Relaxed surfaces of Nd3WBO9 (P63)

Miller indices refer to the conventional cell with roughly a = 8.8 Å, c = 5.6 Å. A slab's termination, or an adsorbate's site, needn't be the most stable one. Unless it was free, the lattice is the bulk crystal's, which may come from another functional.

A (11-20) slab (6 B, 18 Nd, 54 O and 6 W atoms), relaxed in r2SCAN:
84
Lattice="5.5321 0 0 0 15.0863 0 0 0 28.0892" pbc="T T F"
O 3.274 1.798 7.993
Nd 5.507 9.507 8.109
O 0.509 13.559 8.242
O 0.966 2.818 8.318
O 4.892 7.167 8.385
Nd 5.216 0.675 8.614
O 2.005 8.595 8.736
O 4.107 11.286 8.674
Nd 0.11 4.873 9.035
O 1.935 6.233 9.366
O 0.943 11.071 9.361
O 3.966 14.041 9.447
W 2.479 2.472 9.477
W 5.236 12.572 9.545
O 3.554 3.973 9.647
B 4.697 7.441 9.704
B 1.948 7.568 9.655
O 4.695 8.771 10.124
O 1.33 1.047 10.235
O 3.835 1.517 10.529
Nd 2.765 10.287 10.544
O 4.705 6.469 10.671
O 1.281 3.666 10.754
O 0.889 13.097 10.935
O 1.945 7.911 11.004
O 4.068 12.176 11.199
Nd 2.756 14.454 11.325
Nd 2.748 5.427 11.588
Nd 0.026 2.092 12.163
Nd 0.037 8.165 12.474
O 3.651 9.531 12.641
O 1.297 10.429 12.579
O 4.749 14.792 12.696
O 4.106 3.91 12.929
O 0.918 6.018 12.895
O 1.995 1.017 13.126
Nd 0.001 12.393 13.096
O 4.08 6.496 13.594
O 1.951 13.773 13.645
O 0.928 3.554 13.782
W 5.326 5.03 14.034
B 4.7 15.083 14.038
B 1.934 0.003 14.051
W 2.56 10.056 14.056
O 3.694 11.532 14.307
O 4.717 1.313 14.445
O 1.314 8.59 14.495
Nd 2.767 2.694 14.993
O 4.761 14.07 14.963
O 3.684 9.069 15.194
O 1.34 11.177 15.16
O 1.983 0.294 15.393
O 0.885 5.556 15.448
O 4.063 4.657 15.51
Nd 2.803 6.921 15.615
Nd 2.792 12.994 15.926
Nd 5.514 9.659 16.501
Nd 5.522 0.632 16.764
O 1.302 2.91 16.891
O 4.711 7.175 17.085
O 3.655 1.989 17.154
O 4.047 11.42 17.335
O 1.938 8.618 17.418
Nd 5.531 4.799 17.545
O 1.069 13.569 17.56
O 4.096 14.039 17.854
O 1.929 6.315 17.965
B 4.714 7.518 18.434
B 1.931 7.645 18.385
O 0.788 11.113 18.442
W 2.47 2.514 18.544
O 1.2 1.045 18.642
W 5.245 12.614 18.612
O 3.709 4.016 18.728
O 4.701 8.854 18.723
Nd 2.876 10.213 19.054
O 1.341 3.801 19.415
O 4.771 6.491 19.353
Nd 2.45 14.411 19.475
O 2.126 7.919 19.704
O 3.275 1.527 19.847
O 3.732 12.269 19.771
Nd 2.741 5.579 19.98
O 0.508 13.288 20.096

A (21-30) slab (8 B, 24 Nd, 72 O and 8 W atoms), relaxed in r2SCAN:
112
Lattice="5.5321 0 0 0 23.0447 0 0 0 26.9653" pbc="T T F"
O 0.591 21.18 7.632
O 4.638 18.698 7.673
O 3.235 1.373 7.978
O 1.454 10.204 7.998
Nd 5.228 0.255 8.267
O 4.086 15.888 8.379
O 0.942 2.267 8.493
B 3.106 14.91 8.548
O 3.562 13.646 8.732
W 5.171 20.036 8.671
O 1.806 15.35 8.765
O 3.904 21.403 8.768
Nd 0.288 8.853 9.234
Nd 2.531 11.62 9.217
Nd 2.773 17.567 9.191
O 5.001 6.495 9.353
Nd 0.099 4.19 9.546
W 2.467 1.699 9.597
O 1.089 19.669 9.812
O 1.271 0.121 9.993
O 3.613 3.077 10.063
O 2.173 7.747 10.058
Nd 5.445 14.849 10.101
O 1.989 5.32 10.175
O 0.772 12.68 10.24
O 4.046 19.319 10.223
O 4.27 10.449 10.321
O 3.777 0.516 10.403
B 2.064 6.567 10.726
B 4.821 6.573 10.703
Nd 2.703 21.349 10.75
O 1.225 10.247 10.898
O 1.31 2.59 11.021
O 3.722 16.348 10.969
O 1.316 17.152 11.056
O 4.887 7.76 11.399
O 4.756 5.397 11.459
W 5.388 11.554 11.493
O 4.239 13.047 11.5
Nd 5.522 18.859 12.047
Nd 0.008 0.808 12.08
O 2.099 6.618 12.127
Nd 2.906 8.996 12.056
O 4.777 21.384 12.07
Nd 2.798 4.177 12.206
W 2.539 16.446 12.43
O 1.364 14.942 12.534
O 1.896 20.212 12.837
O 1.987 22.585 12.814
O 4.216 10.851 12.924
O 1.035 11.809 12.892
O 3.659 17.898 13.013
O 4.081 2.405 13.239
Nd 2.886 13.127 13.449
O 3.692 15.334 13.403
B 4.69 21.388 13.442
Nd 0.12 6.626 13.516
B 1.924 21.41 13.523
O 0.926 4.419 13.562
O 1.315 17.347 13.726
O 0.893 1.855 13.952
O 1.45 8.902 14.041
O 3.801 7.944 14.073
O 4.663 22.585 14.128
O 4.753 20.212 14.151
O 4.13 4.811 14.432
W 5.305 3.307 14.536
O 4.865 13.135 14.838
Nd 0.032 15.575 14.759
Nd 2.756 0.894 14.918
Nd 0.14 10.757 14.91
Nd 2.774 18.944 14.885
O 2.011 21.413 14.895
O 1.473 6.706 15.465
W 2.622 8.198 15.472
O 1.99 14.355 15.506
O 2.121 11.993 15.566
O 4.082 2.601 15.909
O 4.076 17.163 15.944
O 0.956 3.404 15.997
O 3.991 9.505 16.068
B 4.83 13.185 16.24
Nd 5.469 21.448 16.215
B 2.055 13.18 16.262
O 1.504 9.304 16.644
O 1.011 19.236 16.562
O 1.28 0.433 16.743
O 3.538 7.072 16.725
O 4.755 14.433 16.79
Nd 2.679 4.904 16.864
O 4.939 12.005 16.908
O 0.847 16.675 16.902
O 4.037 19.631 16.972
O 3.855 0.083 17.154
Nd 2.865 15.562 17.419
W 5.233 18.053 17.368
O 2.235 13.257 17.612
Nd 5.297 8.132 17.748
Nd 3.054 10.9 17.732
Nd 0.007 2.186 17.774
O 4.572 4.403 18.201
O 0.796 6.106 18.233
O 1.137 21.394 18.197
W 2.405 22.762 18.294
B 0.34 4.842 18.417
O 3.708 17.485 18.473
O 1.32 3.864 18.586
Nd 2.462 19.497 18.699
O 4.22 9.548 18.967
O 0.469 18.38 18.987
O 1.872 1.055 19.292
O 3.357 21.617 19.333

A (11-20) slab (10 B, 30 Nd, 90 O and 10 W atoms), relaxed in r2SCAN with the first 52 atoms held:
140
Lattice="5.5321 0 0 0 15.0863 0 0 0 36.7992" pbc="T T F"
O 4.689 1.324 14.408
O 3.644 11.529 14.354
O 1.273 8.591 14.494
Nd 2.75 2.708 14.875
O 4.689 14.11 15.009
O 1.273 11.18 15.09
O 3.644 9.054 15.164
O 1.923 0.347 15.373
O 4.039 4.684 15.539
O 0.878 5.497 15.473
Nd 2.75 6.909 15.639
Nd 2.75 13.013 15.974
Nd 5.516 9.616 16.47
Nd 5.516 0.634 16.805
O 1.273 2.859 16.905
O 3.644 2.046 16.971
O 4.689 7.196 17.071
O 0.878 13.575 17.28
O 1.923 8.52 17.435
O 4.039 11.45 17.354
Nd 5.516 4.835 17.569
O 1.923 6.219 18.036
O 4.039 14.038 17.95
O 0.878 11.1 18.091
W 2.522 2.514 18.4
B 1.878 7.543 18.4
B 4.645 7.543 18.4
W 5.288 12.572 18.4
O 3.644 3.986 18.709
O 1.273 1.048 18.849
O 4.689 8.867 18.763
Nd 2.75 10.251 19.23
O 1.273 3.637 19.445
O 4.689 6.566 19.364
O 3.644 1.511 19.519
O 1.923 7.89 19.728
O 0.878 13.04 19.829
O 4.039 12.228 19.894
Nd 2.75 14.452 19.994
Nd 2.75 5.47 20.329
Nd 5.516 2.073 20.825
Nd 5.516 8.178 21.16
O 3.644 9.589 21.326
O 1.273 10.402 21.26
O 4.689 14.739 21.427
O 0.878 6.032 21.635
O 4.039 3.907 21.709
O 1.923 0.977 21.79
Nd 5.516 12.379 21.924
O 4.039 6.495 22.305
O 0.878 3.557 22.446
O 1.923 13.763 22.391
O 3.24 1.801 7.995
Nd 5.465 9.497 8.111
O 0.928 2.807 8.318
O 0.479 13.553 8.257
O 4.85 7.15 8.389
Nd 5.175 0.66 8.613
O 1.962 8.581 8.738
O 4.07 11.274 8.677
Nd 0.064 4.86 9.032
O 1.895 6.216 9.362
O 0.907 11.063 9.351
O 3.925 14.028 9.442
W 2.438 2.461 9.481
W 5.199 12.56 9.554
O 3.519 3.957 9.67
B 4.662 7.427 9.709
B 1.91 7.552 9.654
O 4.659 8.757 10.126
O 1.29 1.035 10.231
O 3.792 1.495 10.529
Nd 2.726 10.278 10.54
O 4.672 6.454 10.678
O 1.237 3.659 10.754
O 0.848 13.074 10.949
O 1.914 7.888 11.006
O 4.025 12.171 11.199
Nd 2.719 14.425 11.328
Nd 2.698 5.431 11.587
Nd 5.512 2.072 12.146
Nd 5.531 8.171 12.475
O 3.637 9.57 12.63
O 1.26 10.406 12.554
O 4.702 14.755 12.712
O 0.897 6.032 12.94
O 4.041 3.906 12.96
O 1.956 1.006 13.092
Nd 5.493 12.368 13.124
O 4.047 6.488 13.6
O 0.869 3.554 13.749
O 1.896 13.775 13.667
B 1.881 0.01 14.044
W 5.283 5.034 14.048
W 2.524 10.061 14.049
B 4.651 15.083 14.047
W 5.29 5.025 22.75
B 1.884 0.003 22.752
W 2.517 10.053 22.751
B 4.647 15.076 22.755
O 4.662 1.312 23.132
O 3.635 11.532 23.05
O 1.281 8.599 23.199
Nd 2.727 2.718 23.675
O 4.722 14.08 23.707
O 1.275 11.181 23.839
O 3.663 9.054 23.859
O 1.936 0.331 24.088
O 4.027 4.681 24.245
O 0.87 5.517 24.169
Nd 2.765 6.915 24.324
Nd 2.746 13.014 24.653
Nd 5.464 9.656 25.213
Nd 5.485 0.662 25.471
O 1.259 2.916 25.6
O 3.614 2.013 25.85
O 4.68 7.199 25.793
O 4.003 11.427 26.046
O 1.905 8.632 26.121
Nd 5.492 4.808 26.259
O 1.026 13.591 26.27
O 4.056 14.052 26.568
O 1.893 6.33 26.673
B 4.676 7.534 27.145
B 1.896 7.66 27.09
O 0.753 11.129 27.129
W 2.433 2.526 27.245
W 5.204 12.625 27.319
O 1.159 1.058 27.357
O 3.673 4.024 27.448
O 4.661 8.87 27.437
Nd 2.83 10.226 27.767
O 1.303 3.812 28.122
O 4.729 6.506 28.061
Nd 2.409 14.426 28.187
O 2.084 7.936 28.41
O 3.245 1.533 28.542
O 3.694 12.279 28.481
Nd 2.699 5.589 28.688
O 0.474 13.285 28.804
